Relaxed point defects in Sr4TiN4 (P-1)

Each is one defect in a periodic cell, named by the atoms that it adds and removes. Nearby atoms may have rearranged, and its site needn't be the most stable one. Unless it was free, the lattice is the bulk crystal's, which may come from another functional.

N in place of one Ti atom (N25Sr24Ti5, charge -2, atomic moments summing to 0.6 μB), loosely relaxed in r2SCAN:
54
Lattice="0.5076 -5.2831 8.8084 -8.8401 -5.7957 0.1328 1.1054 -6.4039 -8.814" pbc="T T T"
Sr -5.236 -10.612 -8.424
N -3.488 -9.258 -5.672
N 0.907 -6.01 -5.353
Sr -5.771 -10.438 -4.954
Sr -1.213 -7.717 -4.994
Sr -4.675 -7.726 -3.865
Sr -6.712 -13.613 -3.772
N -4.688 -12.078 -3.385
Sr -2.278 -10.285 -3.31
N 0.146 -9.239 -3.324
Sr -0.026 -4.713 -3.305
N -2.621 -6.39 -3.213
N -6.8 -8.915 -2.985
N -2.509 -7.718 -2.782
Ti -3.903 -13.342 -2.149
Ti -7.98 -7.59 -2.057
N -3.283 -8.175 -1.715
N -5.405 -14.445 -1.554
N -0.733 -2.783 -1.642
Sr 1.295 -10.528 -1.542
Sr -5.161 -10.454 -1.442
Sr -2.566 -5.04 -1.073
N -3.104 -12.109 -0.801
N -7.243 -6.408 -0.655
Sr -7.42 -13.212 -0.175
N -0.631 -6.175 -0.064
Sr -5.033 -7.403 -0.031
Sr -2.148 -9.845 0.112
Sr 0.329 -4.069 0.364
N -6.218 -11.018 0.732
N 0.019 -10.965 0.7
N -4.108 -5.269 0.938
Sr -4.372 -12.747 1.392
Sr -8.55 -6.924 1.559
N -3.932 -8.924 1.741
Sr -1.952 -7.029 1.71
N -1.751 -2.972 1.746
N -6.554 -14.673 1.83
Ti 0.711 -9.951 2.212
Ti -5.573 -9.899 2.183
Ti -3.298 -4.056 2.259
N -6.899 -8.606 2.895
N -0.498 -8.781 3.266
Sr -7.262 -12.761 3.384
Sr -4.723 -6.89 3.436
N -5.03 -11.212 3.494
N -2.585 -5.327 3.549
Sr -0.299 -4.176 3.645
Sr -2.812 -9.913 3.908
Sr -1.542 -7.077 5.177
N -8.094 -11.624 5.458
Sr -5.832 -10.019 5.633
N -3.871 -8.138 5.603
Sr -2.034 -6.837 8.656

N in place of one Ti atom (N25Sr24Ti5, charge -4, atomic moments summing to 0.6 μB), loosely relaxed in r2SCAN:
54
Lattice="0.5076 -5.2831 8.8084 -8.8401 -5.7957 0.1328 1.1054 -6.4039 -8.814" pbc="T T T"
Sr -5.191 -10.574 -8.507
N -3.446 -9.235 -5.637
N 0.94 -5.959 -5.435
Sr -1.191 -7.607 -5.284
Sr -5.743 -10.36 -4.933
Sr -6.797 -13.592 -3.804
Sr -4.321 -7.647 -3.638
N -2.357 -5.984 -3.611
N -4.759 -12.099 -3.382
N 0.157 -9.293 -3.366
Sr -0.07 -4.701 -3.417
Sr -2.236 -10.097 -3.266
N -6.83 -8.794 -3.131
N -1.84 -7.036 -2.95
Ti -4.014 -13.373 -2.121
Ti -7.987 -7.579 -2.082
N -5.537 -14.504 -1.635
N -0.698 -2.811 -1.642
Sr -5.388 -10.499 -1.498
Sr 1.24 -10.506 -1.539
N -3.697 -8.843 -1.516
Sr -2.439 -5.311 -1.133
N -7.21 -6.372 -0.71
N -3.238 -12.369 -0.625
Sr -7.396 -13.18 -0.149
Sr -5.057 -7.507 0.022
N -0.558 -6.157 0.112
Sr -2.449 -10.048 0.23
Sr 0.312 -4.038 0.431
N -0.039 -11.011 0.703
N -6.244 -11.008 0.837
N -4.081 -5.258 0.904
Sr -8.536 -6.87 1.469
Sr -4.431 -12.778 1.552
Sr -1.955 -7.081 1.737
N -1.76 -2.979 1.726
N -6.516 -14.668 1.777
N -4.036 -8.845 1.871
Ti 0.721 -9.917 2.144
Ti -5.632 -9.886 2.271
Ti -3.287 -4.077 2.257
N -7.001 -8.575 2.878
N -0.461 -8.724 3.197
Sr -7.206 -12.777 3.466
Sr -4.776 -6.823 3.468
N -2.601 -5.355 3.542
N -5.036 -11.185 3.591
Sr -0.321 -4.204 3.618
Sr -2.903 -9.696 3.887
Sr -1.563 -7.084 5.188
N 0.668 -5.825 5.332
Sr -5.901 -10.049 5.665
N -3.928 -8.102 5.659
Sr -2.085 -6.962 8.59

Sr in place of one N atom (N23Sr25Ti6, charge +1), relaxed in r2SCAN:
54
Lattice="0.5076 -5.2831 8.8084 -8.8401 -5.7957 0.1328 1.1054 -6.4039 -8.814" pbc="T T T"
Sr -0.913 -7.378 -5.503
N -7.766 -11.719 -5.262
Sr -3.776 -7.841 -5.133
Sr -5.783 -10.341 -4.883
Sr -6.784 -13.454 -3.708
N -4.673 -12.117 -3.463
N -2.376 -6.437 -3.525
Sr -0.028 -4.749 -3.342
Sr -2.391 -10.651 -3.138
N -6.822 -8.799 -2.978
N -0.297 -8.83 -3.012
Sr -4.995 -7.039 -2.703
Ti -3.924 -13.383 -2.193
Ti -1.626 -7.624 -2.18
Ti -8.052 -7.571 -2.035
N -3.23 -8.6 -1.553
N -0.75 -2.825 -1.632
N -5.503 -14.328 -1.515
Sr -5.238 -10.437 -1.5
Sr 1.257 -10.522 -1.446
Sr -2.764 -4.658 -1.429
N -3.103 -12.148 -0.965
N -0.838 -6.393 -0.864
N -7.096 -6.475 -0.708
Sr -7.477 -13.282 -0.195
Sr -0.969 -13.243 -0.142
Sr -4.957 -7.572 0.16
Sr -6.226 -4.268 0.274
Sr 0.118 -4.267 0.27
Sr -2.229 -10.211 0.415
N 0.182 -11.084 0.718
N -3.885 -5.361 0.719
N -6.385 -11.002 0.755
Sr -4.631 -12.77 0.971
Sr -1.924 -7.141 1.388
Sr -8.356 -6.976 1.483
N -1.672 -3.052 1.74
N -6.438 -14.64 1.763
N -4.07 -8.972 1.882
Ti 0.854 -9.909 2.119
Ti -3.097 -4.292 2.085
Ti -5.658 -9.996 2.286
N -0.464 -8.751 3.041
N -6.919 -8.736 3.162
Sr -4.734 -6.917 3.417
N -2.497 -5.476 3.437
Sr -7.203 -12.78 3.489
N -5.031 -11.349 3.607
Sr -2.794 -9.863 3.804
Sr -0.456 -4.001 3.85
Sr -1.489 -7.168 5.044
Sr -6.071 -9.778 5.424
N 0.627 -5.733 5.389
N -3.834 -8.279 5.723

Sr in place of one N atom (N23Sr25Ti6, charge +3), loosely relaxed in r2SCAN:
54
Lattice="0.5076 -5.2831 8.8084 -8.8401 -5.7957 0.1328 1.1054 -6.4039 -8.814" pbc="T T T"
Sr -5.174 -10.605 -8.465
N -3.348 -9.268 -5.576
Sr -1.231 -7.481 -5.454
N -7.811 -11.677 -5.127
Sr -5.656 -10.325 -4.866
Sr -4.383 -7.602 -3.782
Sr -0.488 -4.54 -3.764
Sr -6.744 -13.504 -3.691
Sr -2.361 -10.5 -3.43
N -2.295 -6.276 -3.336
N -4.698 -11.905 -3.08
N -0.229 -8.716 -3.097
N -6.651 -8.608 -3.047
Ti -1.311 -7.434 -2.157
Ti -7.965 -7.499 -2.054
Ti -3.925 -13.372 -2.017
Sr -7.104 -10.709 -1.863
N -0.546 -2.943 -1.663
N -5.483 -14.453 -1.582
Sr 1.287 -10.449 -1.476
Sr -2.774 -4.609 -1.349
Sr -4.374 -10.425 -0.885
N -0.586 -6.343 -0.781
N -7.223 -6.348 -0.678
N -3.048 -12.376 -0.54
Sr -5.021 -7.34 -0.134
Sr -7.206 -13.261 -0.011
Sr 0.053 -4.202 0.461
N -6.336 -10.852 0.584
Sr -1.855 -10.024 0.67
N 0.3 -11.108 0.753
N -3.986 -5.202 0.804
Sr -2.021 -6.948 1.424
Sr -4.257 -12.933 1.613
Sr -8.338 -6.94 1.553
N -4.067 -8.853 1.679
N -1.71 -2.956 1.723
N -6.364 -14.621 1.881
Ti 0.942 -9.943 2.14
Ti -5.66 -9.874 2.166
Ti -3.246 -4.044 2.204
N -0.594 -8.852 2.825
N -6.913 -8.683 3.12
N -4.972 -11.214 3.433
Sr -7.145 -12.71 3.525
Sr -4.804 -6.878 3.459
N -2.514 -5.367 3.456
Sr -2.979 -9.755 3.843
Sr -0.393 -3.945 3.814
Sr -1.533 -7.029 5.016
N 0.584 -5.713 5.387
Sr -5.937 -9.973 5.549
N -3.831 -8.12 5.694
Sr -1.83 -6.82 8.533

Sr in place of one N atom (N23Sr25Ti6, charge +5), relaxed in r2SCAN:
54
Lattice="0.5076 -5.2831 8.8084 -8.8401 -5.7957 0.1328 1.1054 -6.4039 -8.814" pbc="T T T"
Sr -0.902 -7.26 -5.601
N -7.763 -11.724 -5.27
Sr -5.839 -10.345 -4.906
Sr -3.66 -8.02 -4.621
Sr -6.815 -13.423 -3.669
N -2.286 -6.382 -3.591
N -4.611 -12.06 -3.47
Sr -0.051 -4.726 -3.369
N -0.345 -8.839 -3.053
Sr -2.272 -10.795 -3.018
N -6.78 -8.756 -3.05
Sr -5.217 -6.886 -2.64
Ti -3.921 -13.369 -2.156
Ti -1.629 -7.611 -2.22
Ti -8.06 -7.579 -2.053
N -3.33 -8.607 -1.858
N -5.526 -14.31 -1.593
N -0.724 -2.859 -1.645
Sr -5.259 -10.419 -1.506
Sr 1.248 -10.523 -1.439
Sr -2.766 -4.681 -1.394
N -3.111 -12.178 -0.836
N -0.921 -6.474 -0.797
N -7.072 -6.487 -0.74
Sr -7.473 -13.271 -0.197
Sr -4.917 -7.571 0.152
Sr -6.267 -4.244 0.174
Sr -2.227 -10.093 0.286
Sr 0.129 -4.285 0.288
N -6.391 -11.063 0.799
N 0.086 -11.141 0.772
N -3.99 -5.285 0.8
Sr -4.633 -12.752 1.113
Sr -1.887 -7.139 1.494
Sr -8.292 -6.969 1.461
N -6.405 -14.705 1.714
N -1.796 -3.027 1.745
N -4.022 -9.017 1.826
Ti 0.846 -9.915 2.093
Ti -3.157 -4.274 2.147
Ti -5.608 -10.029 2.261
N -0.43 -8.748 3.029
N -6.881 -8.76 3.098
Sr -4.753 -6.964 3.438
N -2.518 -5.449 3.44
Sr -7.16 -12.773 3.481
N -4.862 -11.436 3.562
Sr -2.798 -9.83 3.843
Sr -0.448 -3.977 3.842
Sr -1.456 -7.192 5.013
Sr -6.113 -9.691 5.34
N 0.615 -5.729 5.388
N -3.836 -8.258 5.766
Sr -2.006 -6.89 8.552

Sr in place of one N atom (N23Sr25Ti6, charge +2, atomic moments summing to 0.3 μB), relaxed in r2SCAN:
54
Lattice="0.5076 -5.2831 8.8084 -8.8401 -5.7957 0.1328 1.1054 -6.4039 -8.814" pbc="T T T"
Sr -0.945 -7.374 -5.528
N -7.774 -11.74 -5.277
Sr -5.786 -10.376 -4.914
Sr -3.826 -7.881 -4.911
Sr -6.805 -13.449 -3.693
N -4.671 -12.113 -3.451
N -2.349 -6.401 -3.528
Sr -0.036 -4.744 -3.375
Sr -2.346 -10.701 -3.124
N -6.749 -8.751 -3.041
N -0.323 -8.83 -3.048
Sr -5.074 -6.919 -2.605
Ti -3.933 -13.384 -2.17
Ti -1.635 -7.619 -2.199
Ti -8.033 -7.568 -2.058
N -3.287 -8.601 -1.659
N -0.715 -2.837 -1.653
N -5.51 -14.337 -1.522
Sr -5.234 -10.437 -1.501
Sr 1.257 -10.518 -1.45
Sr -2.737 -4.661 -1.41
N -3.11 -12.155 -0.925
N -0.856 -6.436 -0.841
N -7.075 -6.481 -0.728
Sr -7.455 -13.275 -0.187
Sr -4.955 -7.594 0.189
Sr -6.242 -4.256 0.279
Sr 0.132 -4.282 0.261
Sr -2.232 -10.175 0.369
N 0.154 -11.103 0.714
N -3.915 -5.357 0.729
N -6.375 -11.018 0.774
Sr -4.598 -12.767 1.03
Sr -1.916 -7.131 1.429
Sr -8.355 -6.984 1.46
N -1.683 -3.07 1.71
N -6.441 -14.66 1.752
N -4.045 -8.992 1.879
Ti 0.847 -9.924 2.106
Ti -3.119 -4.279 2.089
Ti -5.647 -9.998 2.283
N -0.449 -8.759 3.048
N -6.913 -8.72 3.133
Sr -4.736 -6.916 3.427
N -2.504 -5.467 3.435
Sr -7.176 -12.779 3.486
N -5.002 -11.333 3.625
Sr -2.786 -9.85 3.823
Sr -0.451 -4.003 3.826
Sr -1.481 -7.176 5.032
Sr -6.097 -9.728 5.375
N 0.622 -5.731 5.387
N -3.84 -8.28 5.744
Sr -2.051 -6.864 8.629

Sr in place of one N atom (N23Sr25Ti6, charge +4, atomic moments summing to 0.4 μB), loosely relaxed in r2SCAN:
54
Lattice="0.5076 -5.2831 8.8084 -8.8401 -5.7957 0.1328 1.1054 -6.4039 -8.814" pbc="T T T"
Sr -5.167 -10.606 -8.447
N -3.353 -9.262 -5.589
Sr -1.237 -7.471 -5.473
N -7.835 -11.658 -5.076
Sr -5.662 -10.314 -4.841
Sr -4.39 -7.575 -3.867
Sr -0.557 -4.542 -3.785
Sr -6.734 -13.491 -3.66
Sr -2.379 -10.534 -3.457
N -2.319 -6.302 -3.299
N -4.663 -11.937 -3.133
N -0.244 -8.733 -3.021
N -6.549 -8.562 -2.952
Ti -1.335 -7.449 -2.134
Ti -3.885 -13.37 -2.035
Ti -7.938 -7.494 -2.025
Sr -7.197 -10.644 -1.85
N -0.485 -3.001 -1.653
N -5.444 -14.436 -1.565
Sr 1.343 -10.463 -1.448
Sr -2.794 -4.576 -1.349
Sr -4.428 -10.439 -0.91
N -0.678 -6.433 -0.692
N -2.995 -12.316 -0.594
N -7.242 -6.351 -0.627
Sr -5.026 -7.311 -0.22
Sr -7.22 -13.279 -0.01
Sr 0.017 -4.247 0.511
N -6.363 -10.878 0.565
Sr -1.804 -9.985 0.596
N 0.306 -11.113 0.772
N -3.977 -5.201 0.798
Sr -4.248 -12.927 1.55
Sr -2.055 -6.945 1.478
N -4.071 -8.872 1.577
Sr -8.334 -6.96 1.589
N -1.711 -2.942 1.74
N -6.367 -14.622 1.892
Ti -5.664 -9.885 2.126
Ti 0.941 -9.941 2.156
Ti -3.248 -4.033 2.199
N -0.611 -8.857 2.809
N -6.896 -8.708 3.126
N -4.964 -11.219 3.388
Sr -4.816 -6.871 3.445
Sr -7.137 -12.698 3.518
N -2.511 -5.355 3.461
Sr -2.99 -9.739 3.786
Sr -0.391 -3.931 3.851
Sr -1.529 -7.016 5.034
N 0.601 -5.722 5.408
Sr -5.921 -9.955 5.523
N -3.805 -8.14 5.682
Sr -1.793 -6.809 8.532

Ti in place of one N atom (N23Sr24Ti7, charge +1, atomic moments summing to 0.7 μB), relaxed in r2SCAN:
54
Lattice="0.5076 -5.2831 8.8084 -8.8401 -5.7957 0.1328 1.1054 -6.4039 -8.814" pbc="T T T"
Sr -5.068 -10.62 -8.418
N -3.408 -9.483 -5.598
Sr -1.346 -7.786 -5.589
N 0.589 -5.759 -5.078
Sr -5.733 -10.401 -4.897
Ti -1.176 -5.124 -4.685
Sr -6.724 -13.498 -3.859
Sr -4.294 -7.685 -3.792
N -2.18 -6.241 -3.365
N -4.691 -12.13 -3.331
Sr -2.495 -10.788 -3.325
N -6.53 -8.706 -2.88
Sr 0.661 -4.83 -2.515
Ti -3.993 -13.459 -2.054
Ti -1.532 -7.528 -2.063
Ti -7.861 -7.533 -2.009
N -5.591 -14.5 -1.654
N -2.944 -8.686 -1.61
Sr 1.369 -10.576 -1.448
Sr -2.711 -4.615 -1.391
N -0.445 -2.828 -1.38
Sr -4.979 -10.492 -1.18
N -7.082 -6.277 -0.782
N -0.741 -6.508 -0.691
N -3.221 -12.314 -0.644
Sr -4.888 -7.433 -0.31
Sr -7.247 -13.295 -0.108
Sr -2.104 -10.198 0.504
N 0.27 -11.216 0.644
Sr 0.044 -4.387 0.558
N -6.454 -11.106 0.778
N -3.933 -5.347 0.768
Sr -8.319 -7.1 1.311
Sr -2.075 -7.14 1.412
Sr -4.34 -12.81 1.583
N -4.261 -8.916 1.674
N -1.78 -3.131 1.685
N -6.453 -14.705 1.811
Ti 0.876 -10.021 2
Ti -5.816 -9.977 2.216
Ti -3.251 -4.251 2.204
N -0.689 -9.01 2.717
N -7.131 -8.809 3.086
Sr -4.912 -6.851 3.225
N -2.501 -5.577 3.448
N -5.111 -11.256 3.537
Sr -7.16 -12.86 3.551
Sr -3.257 -9.691 3.842
Sr -0.426 -4.156 3.822
Sr -1.426 -7.298 5.136
N 0.626 -5.823 5.379
Sr -5.976 -10.085 5.655
N -3.771 -8.283 5.995
Sr -1.993 -6.918 8.554

Ti in place of one N atom (N23Sr24Ti7, charge +3, atomic moments summing to 1.2 μB), loosely relaxed in r2SCAN:
54
Lattice="0.5076 -5.2831 8.8084 -8.8401 -5.7957 0.1328 1.1054 -6.4039 -8.814" pbc="T T T"
Sr -0.926 -7.474 -5.545
N -7.793 -11.738 -5.256
Ti -3.741 -7.278 -5.071
Sr -5.734 -10.282 -4.888
Sr -6.776 -13.443 -3.684
N -2.574 -6.575 -3.712
N -4.659 -12.097 -3.44
Sr -0.023 -4.734 -3.363
Sr -2.463 -10.55 -3.2
N -0.316 -8.835 -2.973
N -6.865 -8.928 -2.906
Sr -5.037 -7.283 -2.67
Ti -3.916 -13.373 -2.173
Ti -1.642 -7.629 -2.204
Ti -8.059 -7.599 -2.045
N -0.807 -2.776 -1.675
N -5.49 -14.369 -1.543
Sr 1.217 -10.558 -1.453
Sr -5.245 -10.521 -1.39
N -3.17 -8.538 -1.412
Sr -2.817 -4.629 -1.422
N -0.848 -6.332 -0.996
N -3.144 -12.164 -0.886
N -7.082 -6.532 -0.706
Sr -7.494 -13.316 -0.235
Sr -4.939 -7.51 0.237
Sr 0.17 -4.241 0.175
Sr -6.301 -4.297 0.262
Sr -2.26 -10.2 0.424
N 0.119 -11.165 0.748
N -3.932 -5.248 0.773
N -6.386 -11.086 0.861
Sr -4.613 -12.906 1.042
Sr -1.916 -7.045 1.346
Sr -8.366 -6.985 1.472
N -6.479 -14.718 1.688
N -1.613 -3.105 1.687
N -4.077 -8.997 1.905
Ti 0.827 -9.957 2.108
Ti -3.125 -4.173 2.123
Ti -5.629 -10.028 2.3
N -0.456 -8.695 2.994
N -6.852 -8.8 3.197
Sr -7.167 -12.837 3.448
Sr -4.735 -6.907 3.463
N -2.559 -5.367 3.466
N -4.795 -11.5 3.58
Sr -2.717 -9.66 3.826
Sr -0.381 -4.018 3.821
Sr -1.478 -7.064 5.035
N -8.131 -11.547 5.473
Sr -5.998 -9.818 5.473
N -3.809 -8.255 5.733
Sr -2.079 -6.885 8.632

Ti in place of one N atom (N23Sr24Ti7, charge +5), loosely relaxed in r2SCAN:
54
Lattice="0.5076 -5.2831 8.8084 -8.8401 -5.7957 0.1328 1.1054 -6.4039 -8.814" pbc="T T T"
N -3.349 -9.323 -5.826
Sr -1.273 -7.416 -5.656
N -7.764 -11.781 -5.319
Sr -5.659 -10.388 -5.082
Sr -4.363 -7.605 -3.855
Sr -6.745 -13.46 -3.753
N -4.639 -12.119 -3.513
Sr -2.459 -10.552 -3.477
Sr 0.167 -4.555 -3.482
N -6.63 -8.542 -2.966
N -0.387 -8.823 -2.85
Ti -3.906 -13.42 -2.24
Ti -8.125 -7.427 -2.16
Ti -1.495 -7.575 -2
N -0.765 -2.799 -1.738
N -5.475 -14.389 -1.621
Sr -2.977 -4.52 -1.59
Sr -5.112 -10.636 -1.54
N -3.311 -8.042 -1.54
Sr 1.188 -10.458 -1.396
N -3.109 -12.18 -0.927
N -7.467 -6.291 -0.735
Sr -5.761 -7.937 -0.453
Sr -7.29 -13.22 -0.215
N -1.19 -6.903 -0.199
Sr -2.108 -10.04 0.132
Sr -0.018 -4.299 0.119
Sr -6.296 -4.285 0.222
Ti -3.137 -7.159 0.259
N -6.398 -10.857 0.603
N -3.944 -5.464 0.618
N -0.037 -11.158 0.862
Sr -4.329 -12.856 1.29
N -3.899 -8.565 1.429
Sr -8.472 -6.99 1.519
N -6.55 -14.623 1.685
N -1.659 -3.078 1.667
Ti -5.624 -9.881 2.081
Ti -3.192 -4.148 2.103
Ti 0.798 -9.966 2.158
Sr -0.822 -6.776 2.231
N -6.83 -8.728 3.034
Sr -4.759 -6.86 3.224
N -4.825 -11.174 3.275
N -0.407 -8.885 3.307
N -2.534 -5.351 3.436
Sr -6.876 -12.773 3.57
Sr -2.806 -9.65 3.596
Sr -0.43 -3.841 3.841
Sr -1.634 -7.039 5.201
N 0.559 -5.709 5.174
Sr -5.955 -9.928 5.409
N -3.825 -8.319 5.657
Sr -2.005 -6.846 8.582

Ti in place of one N atom (N23Sr24Ti7, charge +7), loosely relaxed in r2SCAN:
54
Lattice="0.5076 -5.2831 8.8084 -8.8401 -5.7957 0.1328 1.1054 -6.4039 -8.814" pbc="T T T"
Sr -5.328 -10.779 -5.628
N -3.383 -9.122 -5.635
Sr -1.29 -7.476 -5.483
N -7.737 -11.52 -4.982
Sr -6.845 -13.528 -3.779
Sr -4.425 -7.679 -3.822
N -4.677 -12.124 -3.502
Sr -0.473 -4.741 -3.475
N -2.416 -6.322 -3.346
Sr -2.549 -10.559 -3.225
N -0.42 -8.746 -2.899
Sr -6.115 -10.53 -2.411
Ti -4.041 -13.276 -2.095
Ti -1.629 -7.53 -2.102
Ti -8.143 -7.346 -2.014
N -5.615 -14.294 -1.682
N -4.074 -9.054 -1.662
N -0.653 -2.797 -1.709
Sr 1.193 -10.374 -1.416
Sr -2.979 -4.595 -1.288
N -0.947 -6.519 -0.651
N -7.351 -6.305 -0.694
N -3.283 -11.947 -0.647
Sr -7.267 -13.098 -0.193
Sr -0.968 -13.144 -0.216
Ti -4.279 -10.326 -0.21
Sr -5.194 -7.388 0.018
Sr -4.724 -15.798 0.076
Sr 0.068 -4.207 0.217
N -6.139 -10.714 0.297
Sr -1.569 -9.595 0.461
N 0.184 -11.135 0.912
N -4.199 -5.187 0.953
N -3.986 -9.267 1.471
Sr -8.479 -6.981 1.514
Sr -2.148 -6.803 1.544
Sr -4.332 -12.913 1.599
N -6.456 -14.588 1.746
N -1.732 -3.026 1.651
Ti -5.744 -9.961 2.146
Ti 0.9 -9.91 2.265
Ti -3.303 -4.009 2.253
N -0.592 -8.775 2.984
N -6.882 -8.659 2.977
Sr -7.434 -12.706 3.294
N -5.221 -11.286 3.422
Sr -4.682 -7.05 3.546
N -2.597 -5.325 3.527
Sr -2.93 -9.929 3.751
Sr -0.551 -3.925 3.844
Sr -1.586 -7.096 5.043
N 0.577 -5.682 5.35
Sr -6.023 -9.91 5.446
N -3.891 -8.145 5.876

Ti in place of one N atom (N23Sr24Ti7, charge -1), loosely relaxed in r2SCAN:
54
Lattice="0.5076 -5.2831 8.8084 -8.8401 -5.7957 0.1328 1.1054 -6.4039 -8.814" pbc="T T T"
Sr -5.328 -10.65 -8.407
N -3.431 -9.283 -5.67
Sr -1.222 -7.602 -5.411
N -7.85 -11.726 -5.223
Sr -5.757 -10.356 -4.882
Sr -6.713 -13.518 -3.754
Sr -4.527 -7.675 -3.799
N 0.001 -8.961 -3.571
Sr -2.458 -10.579 -3.42
N -4.695 -12.003 -3.291
Sr 0.003 -4.745 -3.324
N -6.724 -8.769 -2.966
Ti -3.975 -13.338 -2.082
Ti -0.897 -8.257 -2.105
Ti -8.013 -7.554 -2.056
Ti -2.513 -6.8 -1.962
N -0.776 -2.804 -1.763
N -5.492 -14.478 -1.57
N -3.136 -8.554 -1.567
Sr 1.272 -10.536 -1.484
Sr -5.161 -10.401 -1.298
Sr -3.182 -4.106 -1.292
N -0.783 -6.514 -0.914
N -3.211 -12.294 -0.622
N -7.384 -6.449 -0.576
Sr -0.815 -13.033 -0.289
Sr -5.077 -7.335 -0.17
Sr -7.234 -13.187 -0.081
Sr 0.013 -4.259 0.114
Sr -2.203 -10.104 0.321
N 0.095 -11.061 0.819
N -6.485 -10.961 0.792
N -4.134 -5.208 0.842
Sr -2.092 -7.034 1.427
Sr -4.341 -12.847 1.546
Sr -8.489 -7.002 1.604
N -1.742 -3.025 1.554
N -4.106 -8.813 1.736
N -6.483 -14.621 1.845
Ti -5.69 -9.868 2.208
Ti 0.779 -9.912 2.189
Ti -3.294 -4.068 2.164
N -0.534 -8.686 3.048
N -6.901 -8.62 3.126
Sr -4.807 -6.878 3.419
N -2.542 -5.392 3.378
Sr -7.203 -12.748 3.461
N -4.996 -11.209 3.452
Sr -0.298 -4.142 3.595
Sr -2.88 -9.751 3.795
Sr -1.478 -7.078 4.981
N -8.135 -11.546 5.474
Sr -5.875 -10.012 5.565
N -3.858 -8.026 5.662

Ti in place of one N atom (N23Sr24Ti7, charge -3, atomic moments summing to 1.6 μB), relaxed in r2SCAN:
54
Lattice="0.5076 -5.2831 8.8084 -8.8401 -5.7957 0.1328 1.1054 -6.4039 -8.814" pbc="T T T"
Ti -2.743 -8.827 -6.292
Sr -1 -7.064 -5.312
N -7.694 -11.659 -5.242
Sr -5.675 -10.289 -4.9
Sr -6.732 -13.518 -3.755
Sr -4.416 -7.482 -3.556
N -4.714 -12.087 -3.374
N -2.171 -6.219 -3.314
Sr -2.398 -10.65 -3.218
Sr 0.046 -4.694 -3.244
N -0.139 -8.655 -3.015
N -6.697 -8.749 -2.882
Ti -3.99 -13.392 -2.114
Ti -1.486 -7.568 -2.103
Ti -8.006 -7.554 -1.975
N -5.531 -14.469 -1.604
N -3.043 -8.67 -1.598
N -0.714 -2.853 -1.558
Sr -5.202 -10.471 -1.392
Sr 1.164 -10.549 -1.43
Sr -2.921 -4.742 -1.406
N -3.305 -12.158 -0.784
N -0.76 -6.452 -0.674
N -7.316 -6.428 -0.569
Sr -1.047 -13.2 -0.311
Sr -7.336 -13.248 -0.228
Sr -5.058 -7.582 -0.221
Sr -2.268 -10.226 0.349
Sr -6.235 -4.252 0.333
Sr -0.005 -4.293 0.394
N -3.932 -5.688 0.706
N -6.505 -10.992 0.754
N 0.113 -11.016 0.809
Sr -4.593 -12.648 1.388
Sr -1.982 -7.317 1.384
Sr -8.517 -6.955 1.528
N -6.496 -14.554 1.776
N -4.143 -8.972 1.765
N -1.995 -2.827 1.931
Ti -3.208 -4.594 2.019
Ti -5.8 -9.897 2.24
Ti 0.85 -9.866 2.175
N -7.114 -8.66 3.061
N -0.494 -8.844 3.186
Sr -4.772 -6.978 3.429
N -2.42 -5.669 3.377
Sr -7.224 -12.731 3.53
N -5.192 -11.157 3.537
Sr -2.919 -9.937 3.827
Sr -0.57 -3.97 3.919
Sr -1.477 -7.193 5.103
N -8.172 -11.558 5.543
Sr -5.987 -10.036 5.643
N -3.817 -8.137 5.74

Ti in place of one N atom (N23Sr24Ti7, charge +2, atomic moments summing to 0.3 μB), loosely relaxed in r2SCAN:
54
Lattice="0.5076 -5.2831 8.8084 -8.8401 -5.7957 0.1328 1.1054 -6.4039 -8.814" pbc="T T T"
Sr -5.091 -10.655 -8.421
N -3.423 -9.452 -5.601
Sr -1.367 -7.839 -5.535
N 0.589 -5.861 -5.14
Sr -5.733 -10.414 -4.905
Ti -1.087 -5.154 -4.639
Sr -6.695 -13.523 -3.862
Sr -4.329 -7.697 -3.75
N -4.7 -12.126 -3.316
Sr -2.503 -10.788 -3.335
N -2.198 -6.15 -3.349
N -6.539 -8.688 -2.874
Sr -8.082 -10.64 -2.323
Ti -3.971 -13.464 -2.062
Ti -1.537 -7.481 -2.061
Ti -7.894 -7.54 -2.006
N -5.559 -14.509 -1.648
N -2.933 -8.661 -1.624
Sr 1.38 -10.551 -1.466
N -0.482 -2.886 -1.45
Sr -2.731 -4.587 -1.331
Sr -4.957 -10.496 -1.189
N -0.749 -6.501 -0.674
N -7.134 -6.305 -0.748
N -3.195 -12.313 -0.645
Sr -4.924 -7.443 -0.293
Sr -7.253 -13.302 -0.123
Sr -2.141 -10.186 0.435
N 0.227 -11.125 0.612
Sr 0.05 -4.354 0.567
N -6.45 -11.107 0.735
N -3.951 -5.36 0.785
Sr -8.339 -7.053 1.376
Sr -2.088 -7.134 1.424
Sr -4.368 -12.858 1.552
N -4.231 -8.943 1.664
N -1.808 -3.109 1.661
N -6.477 -14.712 1.808
Ti 0.851 -10.001 1.999
Ti -5.796 -10.001 2.187
Ti -3.271 -4.24 2.197
N -0.646 -8.943 2.924
N -7.109 -8.832 3.062
Sr -4.89 -6.874 3.244
N -2.494 -5.547 3.445
N -5.073 -11.296 3.5
Sr -7.167 -12.871 3.567
Sr -3.244 -9.719 3.829
Sr -0.406 -4.161 3.804
Sr -1.425 -7.294 5.083
N 0.606 -5.815 5.386
Sr -5.969 -10.099 5.638
N -3.759 -8.273 5.934
Sr -1.955 -6.881 8.528
